Relaxed surfaces of HfZnPt (Pnma)

Miller indices refer to the conventional cell with roughly a = 6.5 Å, b = 4.0 Å, c = 7.6 Å. A slab's termination, or an adsorbate's site, needn't be the most stable one. Unless it was free, the lattice is the bulk crystal's, which may come from another functional.

A (210) slab (20 Hf, 20 Pt and 20 Zn atoms), relaxed in r2SCAN:
60
Lattice="7.5434 0 0 0 10.639 0 0 0 26.423" pbc="T T F"
Pt 6.635 2.237 7.665
Pt 4.68 7.557 7.665
Hf 5.189 4.816 7.849
Hf 6.127 10.135 7.849
Zn 4.109 1.764 7.855
Zn 7.206 7.083 7.855
Zn 0.559 4.374 7.962
Zn 3.213 9.693 7.962
Hf 1.391 1.371 8.679
Pt 2.914 3.9 8.714
Hf 2.38 6.69 8.679
Pt 0.858 9.219 8.714
Pt 4.602 0.185 9.979
Pt 6.713 5.505 9.979
Hf 6.129 2.765 10.145
Hf 5.186 8.084 10.145
Zn 4.244 5.045 10.603
Zn 7.071 10.365 10.603
Zn 3.291 2.267 10.779
Zn 0.48 7.587 10.779
Pt 0.804 1.899 11.245
Hf 1.431 4.597 11.155
Pt 2.968 7.218 11.245
Hf 2.341 9.917 11.155
Hf 5.187 0.763 12.631
Hf 6.128 6.082 12.631
Pt 4.605 3.465 12.663
Pt 6.71 8.785 12.663
Zn 7.073 3.09 13.148
Zn 4.243 8.409 13.148
Zn 0.471 0.291 13.275
Zn 3.301 5.61 13.275
Hf 2.357 2.618 13.792
Pt 0.834 5.234 13.76
Hf 1.415 7.937 13.792
Pt 2.938 10.554 13.76
Pt 6.74 1.482 15.178
Pt 4.575 6.801 15.178
Hf 5.202 4.103 15.268
Hf 6.113 9.422 15.268
Zn 4.252 1.113 15.644
Zn 7.063 6.433 15.644
Zn 0.472 3.654 15.82
Zn 3.299 8.974 15.82
Hf 1.414 0.616 16.278
Hf 2.357 5.935 16.278
Pt 2.942 3.195 16.444
Pt 0.83 8.515 16.444
Hf 6.152 2.01 17.743
Pt 6.686 4.8 17.709
Hf 5.163 7.329 17.743
Pt 4.63 10.119 17.709
Zn 4.331 4.326 18.461
Zn 6.984 9.646 18.461
Zn 3.435 1.617 18.568
Hf 1.417 3.884 18.574
Zn 0.337 6.936 18.568
Hf 2.355 9.204 18.574
Pt 0.909 1.143 18.758
Pt 2.863 6.462 18.758
